Relaxed structures from a DFT study of an adatom of Au on free-standing monolayer GaTe

They can include metastable forms and reference structures, such as a clean host or a free molecule. Learned potentials proposed many of the starting structures, and made any amorphous part.

A slab (AuGa72Te72, net moment 1 μB), relaxed in r2SCAN+rVV10:
145
Lattice="24.3866 0 0 -12.1933 21.1194 0 0 0 21" pbc="T T F"
Te 6.021 19.923 7.772
Te 10.248 19.924 7.773
Te 4.06 2.368 7.897
Te 8.135 2.363 7.886
Te 12.21 2.368 7.894
Te 2.033 5.87 7.903
Te 6.101 5.877 7.884
Te 10.169 5.878 7.882
Te 14.238 5.869 7.9
Te -4.058 9.382 7.907
Te -0.003 9.39 7.881
Te 4.066 9.389 7.879
Te 8.135 9.39 7.871
Te 12.204 9.39 7.876
Te 16.273 9.39 7.878
Te -6.088 12.912 7.879
Te -2.029 12.912 7.88
Te 2.027 12.906 7.859
Te 6.103 12.908 7.864
Te 10.167 12.909 7.864
Te 14.242 12.908 7.857
Te -8.116 16.439 7.867
Te -4.058 16.44 7.873
Te -0.001 16.438 7.868
Te 4.055 16.418 7.884
Te 8.135 16.433 7.896
Te 12.214 16.42 7.885
Te -10.147 19.972 7.901
Te -6.088 19.962 7.871
Te -2.03 19.962 7.871
Te 2.03 19.971 7.898
Te -0.023 2.377 7.97
Te 16.295 2.376 7.967
Te 20.329 2.369 8.032
Te -2.035 5.85 7.975
Te 18.307 5.85 7.974
Ga 8.133 21.025 8.981
Ga 4.089 0.02 9.147
Ga 8.135 0.013 9.137
Ga 12.182 0.019 9.145
Ga 6.102 3.535 9.148
Ga 10.169 3.535 9.146
Ga 4.07 7.047 9.149
Ga 8.136 7.049 9.139
Ga 12.201 7.048 9.146
Ga -6.091 10.569 9.149
Ga 2.032 10.567 9.132
Ga 6.103 10.564 9.13
Ga 10.168 10.564 9.129
Ga 14.238 10.567 9.128
Ga -8.123 14.091 9.127
Ga -4.058 14.094 9.135
Ga 0.006 14.09 9.129
Ga 4.061 14.064 9.123
Ga 8.134 14.072 9.132
Ga 12.209 14.066 9.122
Ga -10.143 17.61 9.133
Ga -6.088 17.616 9.132
Ga -2.028 17.616 9.132
Ga 2.026 17.609 9.132
Ga 6.095 17.623 9.119
Ga 10.173 17.625 9.12
Ga 0 0.002 9.163
Ga 16.269 0.001 9.16
Ga 2.042 3.535 9.187
Ga 14.23 3.535 9.183
Ga -4.057 7.06 9.212
Ga 0.017 7.061 9.169
Ga 16.254 7.061 9.165
Ga -2.026 10.57 9.151
Ga -2.022 3.535 9.304
Ga 18.293 3.534 9.302
Ga 8.134 19.576 10.99
Ga 4.057 14.061 11.545
Ga 12.212 14.063 11.544
Ga 0.021 0.009 11.594
Ga 4.102 0.021 11.57
Ga 8.135 0.013 11.563
Ga 12.169 0.021 11.568
Ga 16.25 0.008 11.591
Ga 2.037 3.537 11.613
Ga 6.103 3.536 11.575
Ga 10.168 3.536 11.573
Ga 14.236 3.535 11.609
Ga 4.073 7.049 11.575
Ga 12.199 7.049 11.572
Ga -4.058 7.082 11.636
Ga 0.036 7.103 11.59
Ga 8.136 7.05 11.565
Ga 16.236 7.101 11.586
Ga -6.095 10.584 11.576
Ga -2.022 10.585 11.578
Ga 2.041 10.583 11.558
Ga 6.103 10.562 11.556
Ga 10.168 10.562 11.555
Ga 14.229 10.583 11.554
Ga -8.124 14.096 11.554
Ga -4.059 14.1 11.56
Ga 0.007 14.096 11.556
Ga 8.135 14.055 11.558
Ga -10.138 17.61 11.556
Ga -6.087 17.617 11.559
Ga -2.029 17.617 11.559
Ga 2.022 17.61 11.556
Ga 6.11 17.585 11.568
Ga 10.163 17.585 11.569
Ga -2.038 3.584 11.734
Ga 18.313 3.58 11.732
Au 20.326 0.226 12.776
Te 4.084 2.359 12.847
Te 8.136 2.358 12.826
Te 12.189 2.359 12.843
Te 6.109 5.882 12.832
Te 10.164 5.882 12.831
Te 0.023 9.442 12.845
Te 4.07 9.402 12.819
Te 8.136 9.398 12.819
Te 12.201 9.402 12.817
Te 16.246 9.439 12.841
Te -6.093 12.935 12.82
Te -2.025 12.936 12.822
Te 2.034 12.919 12.823
Te 6.095 12.905 12.817
Te 10.176 12.906 12.816
Te 14.236 12.919 12.82
Te -8.114 16.438 12.819
Te -4.058 16.444 12.818
Te -0.002 16.439 12.82
Te 4.043 16.397 12.795
Te 8.136 16.395 12.833
Te 12.227 16.399 12.796
Te -10.113 19.957 12.815
Te -6.076 19.956 12.831
Te -2.04 19.957 12.83
Te 1.997 19.957 12.813
Te 0.02 2.342 12.885
Te 16.253 2.341 12.882
Te 2.047 5.893 12.855
Te 14.225 5.891 12.85
Te -1.974 5.983 12.886
Te 18.245 5.979 12.883
Te -4.059 9.444 12.857
Te 5.897 19.845 13.002
Te 10.373 19.846 13.003
Te 20.331 2.778 13.228

A slab (AuGa72Te72, charge +1), relaxed in HSE06:
145
Lattice="24.5458 0 0 -12.2729 21.2573 0 0 0 21" pbc="T T F"
Te -0.023 2.376 7.294
Te 4.114 2.376 7.296
Te 2.046 5.949 7.296
Te -10.228 20.049 7.295
Te -6.096 20.053 7.292
Te 10.189 20.054 7.295
Te 8.194 2.367 7.366
Te 12.277 2.364 7.363
Te 16.361 2.364 7.363
Te 20.444 2.366 7.365
Te -2.055 5.912 7.366
Te 6.147 5.912 7.366
Te 10.233 5.908 7.367
Te 14.319 5.906 7.368
Te 18.405 5.907 7.367
Te -4.094 9.449 7.363
Te 8.186 9.45 7.363
Te 12.275 9.446 7.368
Te 16.363 9.446 7.368
Te -0.004 9.458 7.354
Te 4.096 9.458 7.354
Te -6.136 12.986 7.363
Te -2.046 12.99 7.36
Te 2.046 12.993 7.356
Te 6.137 12.99 7.361
Te 10.228 12.986 7.363
Te 14.319 12.984 7.367
Te -8.18 16.52 7.365
Te -4.084 16.523 7.354
Te 0.003 16.532 7.356
Te 4.088 16.532 7.356
Te 8.175 16.523 7.354
Te 12.271 16.52 7.365
Te -2.033 20.075 7.353
Te 2.046 20.077 7.36
Te 6.125 20.075 7.354
Ga 2.045 3.572 8.482
Ga -8.155 21.241 8.478
Ga 12.247 21.244 8.481
Ga 12.279 0.002 8.615
Ga 16.358 0.002 8.616
Ga -2.047 3.543 8.587
Ga 6.138 3.544 8.587
Ga 14.319 3.547 8.621
Ga 18.395 3.55 8.62
Ga 10.244 3.55 8.62
Ga 0.002 7.097 8.593
Ga 4.09 7.098 8.593
Ga 8.197 7.095 8.62
Ga 12.278 7.088 8.624
Ga 16.36 7.088 8.624
Ga 20.442 7.095 8.621
Ga -2.05 10.632 8.616
Ga 2.046 10.635 8.607
Ga 6.142 10.632 8.616
Ga 10.232 10.626 8.621
Ga 14.319 10.623 8.624
Ga 18.406 10.626 8.62
Ga -4.09 14.164 8.615
Ga 0.001 14.172 8.612
Ga 4.091 14.172 8.613
Ga 8.181 14.165 8.616
Ga 12.272 14.154 8.62
Ga 16.366 14.154 8.62
Ga -10.228 17.712 8.586
Ga -6.125 17.709 8.591
Ga -2.04 17.711 8.607
Ga 2.046 17.714 8.612
Ga 6.131 17.711 8.607
Ga 10.216 17.709 8.592
Ga -4.081 21.25 8.591
Ga 8.172 21.25 8.593
Ga 2.045 3.613 10.925
Ga -8.119 21.22 10.92
Ga 12.211 21.224 10.923
Ga -0.002 7.098 11.046
Ga 4.093 7.099 11.046
Ga -6.125 17.706 11.044
Ga 10.217 17.706 11.045
Ga -4.078 21.252 11.044
Ga 8.17 21.252 11.045
Ga 12.279 0.002 11.067
Ga 16.359 0.002 11.068
Ga 14.319 3.547 11.073
Ga 6.252 3.61 11.054
Ga 10.256 3.553 11.072
Ga 18.383 3.552 11.072
Ga 22.393 3.604 11.055
Ga 8.205 7.105 11.072
Ga 12.28 7.089 11.076
Ga 16.359 7.088 11.076
Ga 20.434 7.103 11.073
Ga -2.049 10.632 11.068
Ga 2.046 10.635 11.059
Ga 6.141 10.632 11.068
Ga 10.231 10.626 11.073
Ga 14.319 10.621 11.076
Ga 18.407 10.626 11.073
Ga 12.268 14.141 11.072
Ga 16.37 14.142 11.072
Ga -4.089 14.165 11.067
Ga 0.001 14.172 11.064
Ga 4.09 14.172 11.065
Ga 8.181 14.166 11.068
Ga 14.317 17.579 11.053
Ga -2.04 17.711 11.058
Ga 2.046 17.713 11.064
Ga 6.131 17.711 11.059
Te 0.033 2.343 12.173
Te 4.063 2.344 12.165
Te -10.227 20.108 12.162
Te 8.207 2.352 12.323
Te 12.281 2.359 12.331
Te 16.358 2.359 12.331
Te 20.433 2.352 12.324
Te -2.048 5.928 12.323
Te 2.046 5.893 12.289
Te 6.141 5.931 12.324
Te 10.233 5.907 12.333
Te 14.319 5.904 12.332
Te 18.406 5.907 12.332
Te 0.003 9.445 12.313
Te 4.089 9.445 12.313
Te 12.273 9.448 12.332
Te 16.365 9.447 12.332
Te -4.091 9.454 12.331
Te 8.184 9.455 12.331
Te -6.13 12.985 12.331
Te -2.043 12.992 12.322
Te 2.046 12.99 12.319
Te 6.134 12.992 12.323
Te 10.222 12.985 12.331
Te 14.319 12.985 12.332
Te -8.161 16.517 12.323
Te -4.092 16.536 12.312
Te 0 16.534 12.319
Te 4.091 16.534 12.319
Te 8.183 16.537 12.313
Te 12.252 16.516 12.324
Te -6.146 20.082 12.287
Te -2.049 20.075 12.312
Te 2.046 20.073 12.322
Te 6.14 20.075 12.313
Te 10.238 20.082 12.288
Au 2.057 1.169 13.708

A slab (AuGa72Te72, net moment 1 μB), relaxed in HSE06:
145
Lattice="24.5458 0 0 -12.2729 21.2573 0 0 0 21" pbc="T T F"
Te 8.188 2.357 7.133
Te 12.274 2.361 7.136
Te 16.363 2.361 7.136
Te 20.449 2.357 7.133
Te -2.044 5.911 7.133
Te 2.046 5.903 7.149
Te 6.136 5.912 7.133
Te 10.227 5.904 7.137
Te 14.319 5.904 7.135
Te 18.41 5.904 7.137
Te -4.09 9.448 7.137
Te 0.001 9.446 7.142
Te 4.09 9.447 7.142
Te 8.182 9.448 7.137
Te 12.273 9.447 7.135
Te 16.364 9.447 7.135
Te -6.135 12.99 7.137
Te -2.044 12.99 7.14
Te 2.046 12.99 7.141
Te 6.136 12.991 7.14
Te 10.227 12.99 7.137
Te 14.319 12.991 7.137
Te -8.175 16.53 7.133
Te -4.091 16.534 7.142
Te 0 16.533 7.141
Te 4.091 16.533 7.141
Te 8.182 16.534 7.142
Te 12.266 16.53 7.133
Te -6.137 20.077 7.148
Te -2.046 20.076 7.142
Te 2.046 20.075 7.14
Te 6.138 20.076 7.142
Te 10.229 20.077 7.149
Te 0 2.362 7.157
Te 4.092 2.362 7.157
Te -10.227 20.074 7.157
Ga -0.001 -0.001 8.403
Ga 4.094 -0.002 8.402
Ga 8.184 0.002 8.396
Ga 12.274 0.001 8.391
Ga 16.364 0 8.391
Ga 20.454 0.002 8.396
Ga 2.046 3.544 8.404
Ga 6.149 3.55 8.39
Ga 10.229 3.542 8.389
Ga 14.319 3.543 8.388
Ga 18.408 3.542 8.389
Ga 22.488 3.55 8.391
Ga -4.091 7.087 8.389
Ga -0.002 7.085 8.396
Ga 4.094 7.086 8.396
Ga 8.182 7.087 8.389
Ga 12.274 7.086 8.387
Ga 16.364 7.086 8.387
Ga -6.136 10.628 8.388
Ga -2.046 10.628 8.391
Ga 2.046 10.629 8.394
Ga 6.138 10.628 8.391
Ga 10.228 10.628 8.388
Ga 14.319 10.628 8.387
Ga -8.18 14.17 8.389
Ga -4.091 14.17 8.391
Ga 0.001 14.171 8.393
Ga 4.091 14.171 8.393
Ga 8.183 14.17 8.391
Ga 12.272 14.17 8.389
Ga -6.137 17.712 8.396
Ga -2.044 17.714 8.394
Ga 2.046 17.714 8.393
Ga 6.136 17.714 8.394
Ga 10.229 17.711 8.396
Ga 14.319 17.699 8.39
Ga 8.186 0.004 10.849
Ga 12.274 0.001 10.844
Ga 16.363 0.001 10.844
Ga 20.451 0.003 10.849
Ga 10.232 3.543 10.842
Ga 14.319 3.543 10.841
Ga 18.405 3.543 10.842
Ga 6.157 3.555 10.849
Ga 22.481 3.553 10.85
Ga -4.093 7.089 10.841
Ga -0.005 7.086 10.849
Ga 4.097 7.087 10.849
Ga 8.185 7.089 10.842
Ga 12.275 7.086 10.84
Ga 16.363 7.086 10.84
Ga -6.136 10.628 10.841
Ga -2.047 10.629 10.844
Ga 2.046 10.629 10.846
Ga 6.139 10.629 10.844
Ga 10.228 10.628 10.841
Ga 14.319 10.627 10.84
Ga -8.18 14.167 10.842
Ga -4.091 14.169 10.844
Ga 0 14.171 10.845
Ga 4.091 14.171 10.845
Ga 8.183 14.169 10.844
Ga 12.271 14.167 10.842
Ga -6.138 17.709 10.849
Ga -2.045 17.714 10.846
Ga 2.046 17.714 10.845
Ga 6.136 17.714 10.846
Ga 10.229 17.709 10.849
Ga 14.318 17.69 10.849
Ga 2.046 3.554 10.858
Ga -8.172 21.25 10.857
Ga 12.263 21.252 10.858
Te 0.011 2.356 12.125
Te 4.081 2.355 12.124
Te 8.194 2.364 12.103
Te 12.276 2.363 12.095
Te 16.361 2.363 12.095
Te 20.443 2.364 12.103
Te -2.053 5.913 12.103
Te 2.046 5.913 12.106
Te 6.145 5.914 12.103
Te 10.23 5.905 12.092
Te 14.319 5.905 12.092
Te 18.408 5.905 12.092
Te -4.093 9.449 12.095
Te -0.001 9.449 12.098
Te 4.093 9.449 12.098
Te 8.185 9.449 12.095
Te 12.274 9.447 12.092
Te 16.364 9.447 12.092
Te -6.136 12.987 12.095
Te -2.045 12.99 12.096
Te 2.046 12.991 12.098
Te 6.137 12.99 12.096
Te 10.228 12.987 12.095
Te 14.319 12.988 12.092
Te -8.178 16.521 12.103
Te -4.09 16.531 12.098
Te 0.001 16.533 12.098
Te 4.091 16.533 12.098
Te 8.181 16.531 12.098
Te 12.269 16.521 12.103
Te -10.227 20.088 12.125
Te -6.129 20.072 12.106
Te -2.043 20.076 12.098
Te 2.046 20.076 12.096
Te 6.134 20.076 12.098
Te 10.22 20.072 12.105
Au 2.054 1.176 13.867

A slab (AuGa72Te72, charge -1), relaxed in r2SCAN+rVV10:
145
Lattice="24.3866 0 0 -12.1933 21.1194 0 0 0 21" pbc="T T F"
Te 8.122 2.344 7.075
Te 12.193 2.345 7.066
Te 16.264 2.343 7.075
Te 4.055 2.362 7.059
Te 20.331 2.362 7.059
Te -2.026 5.855 7.096
Te 2.026 5.855 7.096
Te 6.093 5.868 7.075
Te 10.159 5.868 7.066
Te 14.227 5.867 7.066
Te 18.293 5.868 7.074
Te -4.062 9.389 7.086
Te 0 9.385 7.091
Te 4.062 9.389 7.086
Te 8.126 9.39 7.074
Te 12.193 9.393 7.073
Te 16.26 9.39 7.073
Te -6.104 12.919 7.096
Te -2.034 12.909 7.092
Te 2.034 12.909 7.092
Te 6.103 12.919 7.096
Te 10.144 12.909 7.059
Te 14.242 12.909 7.059
Te -4.078 16.428 7.098
Te 0 16.425 7.087
Te 4.078 16.428 7.097
Te -6.089 19.931 7.061
Te -2.033 19.944 7.076
Te 2.033 19.944 7.076
Te 6.089 19.931 7.06
Te 0 2.306 7.166
Te -8.165 16.448 7.164
Te 8.164 16.448 7.164
Te 12.193 16.445 7.184
Te -10.174 19.94 7.185
Te 10.174 19.94 7.184
Ga 12.193 -0.002 8.33
Ga 6.083 3.516 8.33
Ga 10.159 3.519 8.324
Ga 14.227 3.519 8.323
Ga 18.303 3.516 8.33
Ga -4.062 7.036 8.339
Ga 4.062 7.037 8.339
Ga 8.127 7.043 8.328
Ga 12.193 7.043 8.322
Ga 16.259 7.042 8.328
Ga -6.099 10.564 8.339
Ga -2.032 10.561 8.347
Ga 2.032 10.561 8.347
Ga 6.099 10.565 8.339
Ga 10.159 10.575 8.328
Ga 14.227 10.574 8.328
Ga 0 14.081 8.347
Ga -2.037 17.601 8.341
Ga 2.037 17.601 8.341
Ga -4.075 21.111 8.331
Ga 4.075 21.111 8.331
Ga 4.101 0.023 8.364
Ga 20.286 0.022 8.364
Ga 2.041 3.51 8.371
Ga 22.345 3.51 8.37
Ga 0 7.036 8.353
Ga 12.193 14.041 8.363
Ga -4.068 14.082 8.354
Ga 4.068 14.083 8.354
Ga 8.143 14.078 8.369
Ga 16.244 14.078 8.369
Ga -6.103 17.613 8.371
Ga 6.101 17.614 8.371
Ga 10.18 17.613 8.481
Ga 14.206 17.613 8.483
Ga 12.193 21.097 8.482
Ga 10.16 3.52 10.749
Ga 14.227 3.52 10.749
Ga 12.193 7.042 10.748
Ga 2.045 3.51 10.798
Ga 6.08 3.511 10.757
Ga 18.306 3.511 10.757
Ga 22.341 3.51 10.798
Ga -4.065 7.037 10.766
Ga 0 7.035 10.78
Ga 4.065 7.038 10.766
Ga 8.126 7.042 10.754
Ga 16.261 7.042 10.754
Ga -6.099 10.561 10.766
Ga -2.033 10.56 10.773
Ga 2.033 10.56 10.773
Ga 6.099 10.562 10.766
Ga 10.161 10.577 10.755
Ga 14.226 10.577 10.755
Ga -4.069 14.082 10.78
Ga 0 14.081 10.773
Ga 4.069 14.083 10.78
Ga 8.144 14.075 10.796
Ga 12.193 14.136 10.79
Ga 16.243 14.075 10.797
Ga -6.1 17.616 10.798
Ga -2.035 17.602 10.768
Ga 2.035 17.602 10.767
Ga 6.099 17.617 10.798
Ga -8.179 21.091 10.79
Ga -4.079 21.112 10.758
Ga 0 21.117 10.756
Ga 4.08 21.111 10.757
Ga 8.181 21.09 10.791
Ga 10.188 17.618 10.923
Ga 14.198 17.617 10.925
Ga 12.194 21.087 10.924
Te 4.081 2.347 12.042
Te 8.13 2.348 12.003
Te 12.193 2.35 12.007
Te 16.257 2.348 12.002
Te 20.305 2.347 12.041
Te -2.039 5.873 12.035
Te 2.039 5.873 12.035
Te 6.101 5.864 12.012
Te 10.163 5.867 12.006
Te 14.224 5.867 12.006
Te 18.285 5.864 12.012
Te -4.068 9.385 12.022
Te 0 9.389 12.031
Te 4.068 9.385 12.022
Te 8.134 9.385 12.012
Te 12.193 9.387 12.002
Te 16.252 9.385 12.012
Te -6.096 12.898 12.035
Te -2.031 12.906 12.031
Te 2.031 12.906 12.031
Te 6.096 12.898 12.036
Te 10.169 12.892 12.04
Te 14.218 12.892 12.039
Te -4.057 16.429 12.035
Te 0 16.431 12.023
Te 4.057 16.43 12.036
Te -6.088 19.962 12.041
Te -2.033 19.953 12.014
Te 2.033 19.953 12.014
Te 6.088 19.962 12.041
Te 0 2.375 12.072
Te -8.106 16.413 12.074
Te 8.105 16.413 12.073
Te 12.193 16.417 12.215
Te 10.156 19.95 12.22
Te -10.154 19.951 12.219
Au 12.194 18.774 13.941

A slab (AuGa72Te72, net moment 1 μB), relaxed in r2SCAN+rVV10:
145
Lattice="24.3866 0 0 -12.1933 21.1194 0 0 0 21" pbc="T T F"
Te 12.194 16.362 7.912
Te -10.111 19.974 7.914
Te 10.112 19.972 7.921
Te 8.132 2.348 8.027
Te 12.194 2.346 8.033
Te 16.256 2.347 8.029
Te 20.315 2.35 8.042
Te 0 2.382 8.035
Te 4.072 2.35 8.037
Te -2.035 5.873 8.028
Te 2.035 5.875 8.026
Te 6.098 5.869 8.029
Te 10.162 5.866 8.033
Te 14.226 5.865 8.034
Te 18.289 5.869 8.03
Te -4.065 9.386 8.033
Te 0 9.386 8.033
Te 4.065 9.387 8.031
Te 8.127 9.383 8.031
Te 12.194 9.382 8.03
Te 16.259 9.383 8.031
Te -6.091 12.899 8.029
Te -2.031 12.905 8.034
Te 2.032 12.905 8.033
Te 6.091 12.9 8.029
Te 10.16 12.895 8.045
Te 14.227 12.895 8.048
Te -8.099 16.408 8.037
Te -4.055 16.423 8.029
Te 0.001 16.424 8.032
Te 4.057 16.424 8.03
Te 8.099 16.408 8.034
Te -6.088 19.949 8.039
Te -2.028 19.944 8.029
Te 2.03 19.945 8.031
Te 6.089 19.948 8.043
Ga 10.187 17.606 9.223
Ga 14.203 17.608 9.222
Ga 12.195 21.098 9.226
Ga 8.139 0.004 9.29
Ga 12.194 -0.001 9.292
Ga 16.249 0.003 9.293
Ga -2.042 3.533 9.292
Ga 2.043 3.534 9.289
Ga 6.105 3.525 9.289
Ga 10.162 3.519 9.291
Ga 14.226 3.519 9.292
Ga 18.282 3.525 9.292
Ga -4.067 7.042 9.292
Ga 0 7.039 9.29
Ga 4.067 7.042 9.29
Ga 8.129 7.039 9.291
Ga 12.194 7.038 9.292
Ga 16.259 7.039 9.292
Ga 10.16 10.546 9.295
Ga 14.227 10.545 9.296
Ga -6.096 10.555 9.293
Ga -2.033 10.559 9.292
Ga 2.033 10.559 9.292
Ga 6.096 10.556 9.292
Ga -8.119 14.063 9.295
Ga -4.064 14.078 9.292
Ga 0 14.079 9.292
Ga 4.064 14.078 9.292
Ga 8.121 14.066 9.293
Ga 12.192 14.088 9.289
Ga -6.079 17.6 9.291
Ga -2.028 17.599 9.292
Ga 2.029 17.599 9.293
Ga 6.082 17.598 9.294
Ga -8.138 21.113 9.283
Ga 8.137 21.113 9.288
Au 12.201 18.773 10.499
Ga 8.139 0.004 11.714
Ga 12.193 -0.001 11.718
Ga 16.249 0.003 11.718
Ga -2.04 3.533 11.716
Ga 2.042 3.533 11.713
Ga 6.105 3.526 11.713
Ga 10.161 3.519 11.717
Ga 14.226 3.518 11.718
Ga 18.282 3.525 11.717
Ga -4.066 7.042 11.718
Ga 0 7.039 11.717
Ga 4.067 7.042 11.716
Ga 8.128 7.039 11.718
Ga 12.194 7.037 11.719
Ga 16.259 7.039 11.719
Ga 10.16 10.547 11.719
Ga 14.227 10.548 11.721
Ga -6.096 10.556 11.719
Ga -2.032 10.559 11.718
Ga 2.033 10.559 11.718
Ga 6.096 10.556 11.718
Ga -4.063 14.079 11.719
Ga 0 14.079 11.718
Ga 4.064 14.079 11.719
Ga 8.121 14.066 11.717
Ga 12.194 14.084 11.723
Ga 16.264 14.064 11.719
Ga -6.079 17.599 11.715
Ga -2.029 17.599 11.718
Ga 2.029 17.599 11.719
Ga 6.083 17.598 11.717
Ga -8.138 21.111 11.716
Ga 8.137 21.114 11.721
Ga 10.185 17.609 11.774
Ga 14.2 17.612 11.778
Ga 12.197 21.096 11.778
Te 4.072 2.349 12.962
Te 8.131 2.348 12.978
Te 12.193 2.346 12.976
Te 16.256 2.347 12.981
Te 20.317 2.35 12.968
Te 0.001 2.38 12.971
Te -2.034 5.873 12.98
Te 2.035 5.873 12.978
Te 6.097 5.868 12.978
Te 10.161 5.865 12.976
Te 14.226 5.865 12.977
Te 18.29 5.868 12.98
Te -4.064 9.386 12.978
Te 0 9.386 12.976
Te 4.064 9.385 12.977
Te 8.126 9.383 12.981
Te 12.193 9.381 12.983
Te 16.26 9.383 12.981
Te -6.091 12.9 12.982
Te -2.031 12.905 12.977
Te 2.032 12.905 12.977
Te 6.092 12.9 12.981
Te 10.159 12.896 12.969
Te 14.227 12.896 12.973
Te -8.102 16.411 12.968
Te -4.057 16.424 12.982
Te 0 16.425 12.978
Te 4.057 16.424 12.981
Te 8.102 16.409 12.974
Te -6.089 19.95 12.964
Te -2.03 19.945 12.979
Te 2.029 19.945 12.98
Te 6.09 19.948 12.968
Te 12.193 16.363 13.087
Te -10.11 19.975 13.088
Te 10.114 19.973 13.082

A slab (AuGa72Te72, net moment 1 μB), relaxed in HSE06:
145
Lattice="24.5458 0 0 -12.2729 21.2573 0 0 0 21" pbc="T T F"
Te 12.275 16.471 7.913
Te -10.178 20.108 7.911
Te 10.18 20.105 7.926
Te 0.001 2.4 8.028
Te 4.098 2.367 8.031
Te 8.186 2.363 8.021
Te 12.273 2.362 8.024
Te 16.362 2.363 8.022
Te 20.449 2.367 8.031
Te -2.048 5.913 8.021
Te 2.049 5.914 8.02
Te 6.138 5.907 8.022
Te 10.228 5.904 8.024
Te 14.319 5.904 8.024
Te 18.409 5.907 8.022
Te -4.09 9.448 8.023
Te 0 9.448 8.025
Te 4.091 9.448 8.023
Te 8.18 9.444 8.022
Te 12.273 9.444 8.021
Te 16.366 9.444 8.022
Te -6.13 12.984 8.02
Te -2.044 12.989 8.025
Te 2.045 12.99 8.024
Te 6.131 12.984 8.02
Te 10.225 12.98 8.033
Te 14.322 12.98 8.033
Te -8.15 16.515 8.034
Te -4.081 16.531 8.02
Te 0.001 16.532 8.023
Te 4.083 16.531 8.021
Te 8.151 16.516 8.026
Te -6.127 20.08 8.031
Te -2.041 20.075 8.022
Te 2.043 20.076 8.022
Te 6.128 20.079 8.031
Ga 10.25 17.719 9.207
Ga 14.302 17.725 9.206
Ga 12.276 21.243 9.212
Ga 8.192 0.004 9.276
Ga 12.273 0 9.276
Ga 16.355 0.003 9.277
Ga 6.144 3.548 9.276
Ga 10.229 3.543 9.276
Ga 14.318 3.543 9.276
Ga 18.403 3.548 9.277
Ga -2.056 3.558 9.278
Ga 2.057 3.559 9.277
Ga -4.094 7.089 9.276
Ga 0.001 7.087 9.276
Ga 4.094 7.089 9.276
Ga 8.182 7.085 9.277
Ga 12.273 7.085 9.275
Ga 16.365 7.085 9.275
Ga -6.135 10.625 9.276
Ga -2.046 10.628 9.276
Ga 2.046 10.628 9.276
Ga 6.136 10.625 9.276
Ga 10.226 10.617 9.278
Ga 14.32 10.617 9.278
Ga -8.173 14.153 9.28
Ga -4.089 14.17 9.276
Ga 0.001 14.171 9.276
Ga 4.09 14.17 9.275
Ga 8.174 14.158 9.276
Ga 12.273 14.173 9.272
Ga -6.115 17.717 9.278
Ga -2.041 17.714 9.277
Ga 2.042 17.715 9.276
Ga 6.12 17.715 9.277
Ga -8.189 21.253 9.27
Ga 8.184 21.255 9.274
Au 12.287 18.893 10.497
Ga 8.192 0.004 11.727
Ga 12.273 -0.001 11.729
Ga 16.356 0.003 11.728
Ga 20.458 -0.001 11.731
Ga 6.144 3.548 11.727
Ga 10.229 3.543 11.728
Ga 14.318 3.543 11.728
Ga 18.403 3.548 11.727
Ga -2.054 3.557 11.728
Ga 2.057 3.558 11.726
Ga -4.093 7.089 11.728
Ga 0 7.087 11.729
Ga 4.094 7.089 11.728
Ga 8.182 7.085 11.729
Ga 12.274 7.084 11.727
Ga 16.364 7.084 11.727
Ga -6.135 10.625 11.728
Ga -2.045 10.628 11.728
Ga 2.046 10.628 11.728
Ga 6.135 10.625 11.728
Ga 10.226 10.618 11.728
Ga 14.321 10.617 11.729
Ga -4.089 14.171 11.729
Ga 0.001 14.171 11.728
Ga 4.091 14.171 11.728
Ga 8.174 14.159 11.726
Ga 12.274 14.172 11.732
Ga 16.371 14.154 11.729
Ga -6.115 17.716 11.727
Ga -2.042 17.714 11.729
Ga 2.043 17.714 11.728
Ga 6.121 17.716 11.727
Ga -8.188 21.251 11.73
Ga 10.246 17.719 11.779
Ga 14.3 17.728 11.793
Ga -12.265 21.242 11.786
Te 0.001 2.397 12.976
Te 4.099 2.366 12.97
Te 8.185 2.364 12.983
Te 12.274 2.362 12.98
Te 16.362 2.363 12.983
Te 20.449 2.367 12.975
Te -2.048 5.913 12.984
Te 2.049 5.913 12.984
Te 6.138 5.907 12.982
Te 10.229 5.905 12.98
Te 14.319 5.904 12.98
Te 18.409 5.907 12.982
Te -4.09 9.448 12.981
Te 0 9.448 12.98
Te 4.091 9.448 12.981
Te 8.18 9.445 12.983
Te 12.273 9.443 12.983
Te 16.367 9.444 12.982
Te -6.13 12.984 12.985
Te -2.044 12.99 12.98
Te 2.046 12.99 12.98
Te 6.132 12.984 12.983
Te 10.225 12.982 12.972
Te 14.32 12.979 12.975
Te -8.153 16.518 12.97
Te -4.082 16.53 12.986
Te 0.001 16.532 12.981
Te 4.084 16.531 12.983
Te 8.154 16.518 12.976
Te -6.127 20.08 12.972
Te -2.042 20.075 12.983
Te 2.043 20.075 12.983
Te 6.129 20.079 12.974
Te 12.271 16.473 13.081
Te -10.177 20.107 13.089
Te 10.184 20.102 13.069
